Relaxed structures: F-43m BeTe(110) on C2/c Ba2ZnO3(001)

6 cells of BeTe(110) on 4 of Ba2ZnO3(001), with [001] along [010]; the film is strained by +0.3% and −3.1% in the plane and +0.4% along its normal. The learned potential PET-MAD placed the film on the substrate, for up to three pairs of terminations. DFT then relaxed up to 6 Å on each side of the interface, with the rest of the substrate held and the rest of the film rigid, and the same atoms of each slab alone.

The interface (48 Ba, 60 Be, 72 O, 60 Te and 24 Zn atoms), relaxed in r2SCAN+rVV10:
264
Lattice="0 11.3282 0 -11.6056 0 0 0 0 51.2" pbc="T T F"
O -10.901 4.355 6.852
O -5.098 4.355 6.852
O -7.999 10.02 6.852
O -2.196 10.02 6.852
Ba -8.427 4.28 7.167
Ba -2.624 4.28 7.167
Ba -11.329 9.944 7.167
Ba -5.526 9.944 7.167
O -8.69 1.947 8.016
O -2.887 1.947 8.016
O -11.592 7.611 8.016
O -5.789 7.611 8.016
Zn -8.353 0.021 8.185
Zn -2.55 0.021 8.185
Ba -11.277 2.322 8.227
Ba -5.474 2.322 8.227
Zn -11.254 5.685 8.185
Zn -5.451 5.685 8.185
Ba -8.376 7.986 8.227
Ba -2.573 7.986 8.227
O -6.741 4.572 9.344
O -0.938 4.572 9.344
O -9.6 5.615 9.311
O -3.797 5.615 9.311
O -9.642 10.236 9.344
O -3.84 10.236 9.344
O -6.698 11.279 9.311
O -0.895 11.279 9.311
Zn -8.001 5.649 10.429
Zn -2.198 5.649 10.429
Zn -10.902 11.313 10.429
Zn -5.099 11.313 10.429
Ba -8.02 2.306 10.614
Ba -2.217 2.306 10.614
Ba -10.921 7.97 10.614
Ba -5.118 7.97 10.614
O -10.65 1.919 10.827
O -4.847 1.919 10.827
O -7.749 7.583 10.827
O -1.946 7.583 10.827
Ba -10.914 4.479 11.536
Ba -5.111 4.479 11.536
Ba -8.013 10.143 11.536
Ba -2.21 10.143 11.536
O -8.167 4.546 12.071
O -2.364 4.546 12.071
O -11.068 10.21 12.071
O -5.266 10.21 12.071
O -7.858 1.118 12.933
O -2.055 1.118 12.933
O -10.759 6.782 12.933
O -4.957 6.782 12.933
Ba -10.905 1.177 13.445
Ba -5.103 1.177 13.445
Ba -8.004 6.841 13.445
Ba -2.201 6.841 13.445
O -11.204 3.725 14.168
O -5.401 3.725 14.168
O -8.303 9.389 14.168
O -2.5 9.389 14.168
Ba -8.001 3.339 14.416
Ba -2.198 3.339 14.416
Ba -10.902 9.003 14.416
Ba -5.099 9.003 14.416
Zn -10.913 5.641 14.549
Zn -5.11 5.641 14.549
Zn -8.012 11.305 14.549
Zn -2.209 11.305 14.549
O -9.273 1.077 15.636
O -3.471 1.077 15.636
O -9.273 5.631 15.636
O -3.471 5.631 15.636
O -6.372 6.741 15.636
O -0.569 6.741 15.636
O -6.372 11.295 15.636
O -0.569 11.295 15.636
Zn -7.634 5.641 16.722
Zn -1.831 5.641 16.722
Zn -10.535 11.305 16.722
Zn -4.733 11.305 16.722
Ba -10.546 3.339 16.855
Ba -4.743 3.339 16.855
Ba -7.645 9.003 16.855
Ba -1.842 9.003 16.855
O -7.343 3.725 17.103
O -1.54 3.725 17.103
O -10.244 9.389 17.103
O -4.442 9.389 17.103
Ba -7.642 1.177 17.826
Ba -1.839 1.177 17.826
Ba -10.543 6.841 17.826
Ba -4.74 6.841 17.826
O -10.689 1.118 18.338
O -4.886 1.118 18.338
O -7.787 6.782 18.338
O -1.985 6.782 18.338
O -10.38 4.546 19.2
O -4.577 4.546 19.2
O -7.478 10.21 19.2
O -1.676 10.21 19.2
Ba -7.659 4.491 19.706
Ba -1.848 4.492 19.744
Ba -10.595 10.151 19.717
Ba -4.761 10.173 19.732
O -7.908 1.948 20.369
O -2.028 1.897 20.446
O -4.971 7.612 20.368
O -10.7 7.546 20.458
Ba -10.592 2.339 20.635
Ba -4.753 2.336 20.581
Ba -7.701 8.011 20.564
Ba -1.849 7.99 20.638
Zn -7.707 0.029 20.808
Zn -4.755 5.697 20.823
Zn -10.537 5.624 20.91
Zn -1.867 11.303 20.916
O -6.054 4.616 21.858
O -9.046 10.307 21.851
O -6.114 11.299 21.933
O -0.264 4.576 21.975
O -3.158 5.699 21.981
O -3.185 10.273 22.025
O -9.037 5.487 22.219
O -0.386 11.248 22.229
Zn -4.476 0.144 23.044
O -4.102 2.029 22.987
Ba -7.289 2.403 22.97
Zn -7.243 5.763 23.017
Zn -1.472 5.822 23.032
O -6.969 7.661 22.956
O -1.09 7.723 23.05
Ba -4.493 8.11 22.984
Zn -10.216 0.149 23.057
O -9.853 2.052 23.06
Ba -1.562 2.294 23.127
Ba -10.163 7.979 23.11
Ba -4.326 4.323 24.034
Ba -7.425 9.948 23.961
Ba -10.277 4.211 24.216
Ba -1.516 9.826 24.288
O -6.934 4.586 24.626
O -1.615 4.662 24.625
O -4.945 10.38 24.628
O -10.047 10.305 24.653
Be -1.798 5.452 25.913
Be -9.772 11.055 25.942
Be -5.231 11.077 25.934
Be -6.75 5.161 25.969
Te -7.616 1.19 26.149
Te -3.731 7.041 26.087
Te -11.476 1.453 26.218
Te -3.669 1.536 26.233
Te -7.787 7.247 26.227
Te -11.589 7.09 26.251
Be -1.798 0.477 27.043
Be -9.644 6.143 27.034
Be -7.612 2.588 28.141
Te -5.804 4.184 28.085
Be -3.822 8.301 28.137
Te -5.656 9.844 28.135
Te -9.576 4.115 28.245
Te -1.87 4.24 28.185
Te -9.611 9.882 28.203
Be -11.597 2.781 28.274
Be -3.795 2.82 28.258
Be -11.486 8.423 28.298
Be -7.649 8.498 28.29
Te -1.867 9.805 28.278
Te -7.658 1.327 30.214
Te -11.535 1.356 30.237
Te -3.82 1.378 30.224
Be -9.582 5.589 30.248
Be -5.75 5.558 30.158
Be -1.872 5.571 30.202
Te -11.536 6.999 30.249
Te -7.652 7.03 30.226
Te -3.805 6.997 30.2
Be -9.603 11.242 30.203
Be -5.714 11.213 30.168
Be -1.881 11.274 30.259
Be -11.536 2.744 32.213
Be -7.667 2.744 32.213
Be -3.799 2.744 32.213
Te -9.602 4.184 32.213
Te -5.733 4.184 32.213
Te -1.865 4.184 32.213
Be -11.536 8.408 32.213
Be -7.667 8.408 32.213
Be -3.799 8.408 32.213
Te -9.602 9.848 32.213
Te -5.733 9.848 32.213
Te -1.865 9.848 32.213
Te -11.536 1.352 34.218
Te -7.668 1.352 34.218
Te -3.799 1.352 34.218
Be -9.602 5.576 34.218
Be -5.733 5.576 34.218
Be -1.865 5.576 34.218
Te -11.536 7.016 34.218
Te -7.668 7.016 34.218
Te -3.799 7.016 34.218
Be -9.602 11.24 34.218
Be -5.733 11.24 34.218
Be -1.865 11.24 34.218
Be -11.536 2.744 36.222
Be -7.667 2.744 36.222
Be -3.799 2.744 36.222
Te -9.602 4.184 36.222
Te -5.733 4.184 36.222
Te -1.865 4.184 36.222
Be -11.536 8.408 36.222
Be -7.667 8.408 36.222
Be -3.799 8.408 36.222
Te -9.602 9.848 36.222
Te -5.733 9.848 36.222
Te -1.865 9.848 36.222
Te -11.536 1.352 38.227
Te -7.668 1.352 38.227
Te -3.799 1.352 38.227
Be -9.602 5.576 38.227
Be -5.733 5.576 38.227
Be -1.865 5.576 38.227
Te -11.536 7.016 38.227
Te -7.668 7.016 38.227
Te -3.799 7.016 38.227
Be -9.602 11.24 38.227
Be -5.733 11.24 38.227
Be -1.865 11.24 38.227
Be -11.534 2.754 40.202
Be -7.666 2.754 40.202
Be -3.797 2.754 40.202
Te -9.6 4.196 40.231
Te -5.731 4.196 40.231
Te -1.863 4.196 40.231
Be -11.534 8.418 40.202
Be -7.666 8.418 40.202
Be -3.797 8.418 40.202
Te -9.6 9.861 40.231
Te -5.731 9.861 40.231
Te -1.863 9.861 40.231
Te -11.534 1.35 42.196
Te -7.665 1.35 42.196
Te -3.797 1.35 42.196
Te -11.534 7.014 42.196
Te -7.665 7.014 42.196
Te -3.797 7.014 42.196
Be -9.6 5.562 42.288
Be -5.731 5.562 42.288
Be -1.863 5.562 42.288
Be -9.6 11.226 42.288
Be -5.731 11.226 42.288
Be -1.863 11.226 42.288
Be -11.532 3.162 43.725
Be -7.664 3.162 43.725
Be -3.795 3.162 43.725
Be -11.532 8.826 43.725
Be -7.664 8.826 43.725
Be -3.795 8.826 43.725
Te -9.598 4.305 44.386
Te -5.729 4.305 44.386
Te -1.861 4.305 44.386
Te -9.598 9.969 44.386
Te -5.729 9.969 44.386
Te -1.861 9.969 44.386

The strained slab of F-43m BeTe(110) alone (60 Be and 60 Te atoms), relaxed in r2SCAN+rVV10:
120
Lattice="0 11.3282 0 -11.6056 0 0 0 0 32" pbc="T T F"
Te -11.547 1.486 6.834
Te -7.677 1.486 6.834
Te -3.808 1.487 6.834
Te -11.546 7.15 6.833
Te -7.677 7.15 6.834
Te -3.808 7.151 6.834
Be -9.613 0.346 7.498
Be -5.744 0.346 7.497
Be -1.875 0.346 7.497
Be -9.612 6.01 7.499
Be -5.744 6.009 7.498
Be -1.876 6.009 7.497
Be -11.545 2.744 8.931
Be -7.677 2.744 8.93
Be -3.808 2.744 8.93
Be -11.545 8.408 8.93
Be -7.676 8.409 8.93
Be -3.808 8.409 8.931
Te -9.61 4.196 9.022
Te -5.742 4.195 9.021
Te -1.874 4.196 9.021
Te -9.611 9.859 9.021
Te -5.741 9.861 9.02
Te -1.874 9.859 9.021
Te -11.545 1.373 10.987
Te -7.677 1.374 10.987
Te -3.809 1.373 10.986
Be -9.611 5.595 11.017
Be -5.742 5.595 11.016
Be -1.874 5.595 11.016
Te -11.545 7.038 10.988
Te -7.676 7.037 10.987
Te -3.807 7.038 10.987
Be -9.611 11.259 11.016
Be -5.744 11.259 11.016
Be -1.875 11.259 11.015
Be -11.546 2.753 12.994
Be -7.678 2.753 12.994
Be -3.809 2.753 12.994
Te -9.612 4.193 12.993
Te -5.743 4.193 12.993
Te -1.875 4.193 12.993
Be -11.546 8.417 12.994
Be -7.678 8.417 12.994
Be -3.809 8.417 12.994
Te -9.612 9.857 12.993
Te -5.743 9.857 12.993
Te -1.875 9.857 12.993
Te -11.546 1.361 14.998
Te -7.678 1.361 14.998
Te -3.809 1.361 14.998
Be -9.612 5.585 14.998
Be -5.743 5.585 14.998
Be -1.875 5.585 14.998
Te -11.546 7.025 14.998
Te -7.678 7.025 14.998
Te -3.809 7.025 14.998
Be -9.612 11.249 14.998
Be -5.743 11.249 14.998
Be -1.875 11.249 14.998
Be -11.546 2.753 17.003
Be -7.678 2.753 17.003
Be -3.809 2.753 17.003
Te -9.612 4.193 17.002
Te -5.743 4.193 17.002
Te -1.875 4.193 17.002
Be -11.546 8.417 17.003
Be -7.678 8.417 17.003
Be -3.809 8.417 17.003
Te -9.612 9.857 17.002
Te -5.743 9.857 17.002
Te -1.875 9.857 17.002
Te -11.546 1.361 19.007
Te -7.678 1.361 19.007
Te -3.809 1.361 19.007
Be -9.612 5.585 19.007
Be -5.743 5.585 19.007
Be -1.875 5.585 19.007
Te -11.546 7.025 19.007
Te -7.678 7.025 19.007
Te -3.809 7.025 19.007
Be -9.612 11.249 19.007
Be -5.743 11.249 19.007
Be -1.875 11.249 19.007
Be -11.544 2.763 20.982
Be -7.676 2.763 20.982
Be -3.807 2.763 20.982
Te -9.61 4.206 21.011
Te -5.741 4.206 21.011
Te -1.873 4.206 21.011
Be -11.544 8.427 20.982
Be -7.676 8.427 20.982
Be -3.807 8.427 20.982
Te -9.61 9.87 21.011
Te -5.741 9.87 21.011
Te -1.873 9.87 21.011
Te -11.544 1.359 22.976
Te -7.675 1.359 22.976
Te -3.807 1.359 22.976
Te -11.544 7.023 22.976
Te -7.675 7.023 22.976
Te -3.807 7.023 22.976
Be -9.61 5.571 23.069
Be -5.741 5.571 23.069
Be -1.873 5.571 23.069
Be -9.61 11.235 23.069
Be -5.741 11.235 23.069
Be -1.873 11.235 23.069
Be -11.542 3.171 24.505
Be -7.674 3.171 24.505
Be -3.805 3.171 24.505
Be -11.542 8.835 24.505
Be -7.674 8.835 24.505
Be -3.805 8.835 24.505
Te -9.608 4.314 25.166
Te -5.739 4.314 25.166
Te -1.871 4.314 25.166
Te -9.608 9.978 25.166
Te -5.739 9.978 25.166
Te -1.871 9.978 25.166
